Relaxed structures: Pd20Sb7 with Al on 3 of 7 Sb sites

The cell and atoms relaxed within their starting symmetry. The learned potential PET-MAD chose the sites of any additives.

The crystal (Al3Pd20Sb4), relaxed in r2SCAN:
27
Lattice="7.6873 0.0166 -0.0383 -1.207 7.5452 0.0605 -1.2634 -1.3781 7.3111" pbc="T T T"
Pd 6.214 2.376 -0.003
Sb 3.73 1.942 0.897
Pd 3.915 7.221 1.086
Pd 2.688 4.71 1.646
Pd 1.154 7.191 1.809
Sb -0.023 3.732 2.088
Pd -1.364 6.056 2.366
Pd 6.959 1.203 2.489
Pd 5.104 3.482 2.525
Pd 1.958 2.211 2.85
Al 3.984 6.068 3.369
Pd 4.278 0.897 3.505
Pd 0.966 5.347 3.89
Al 1.185 0.129 4.001
Pd 3.306 3.925 4.502
Pd 0.052 2.687 4.821
Pd 5.904 4.956 4.822
Pd 6.535 0.159 4.986
Al 5.247 2.469 5.244
Pd 4.059 -1.003 5.543
Pd 2.568 1.473 5.682
Pd 1.291 -1.061 6.268
Sb 1.518 4.214 6.416
Pd 0.062 1.229 7.302
Pd 3.946 3.585 7.259
Pd -0.978 3.836 7.26
Sb 5.203 6.177 7.314
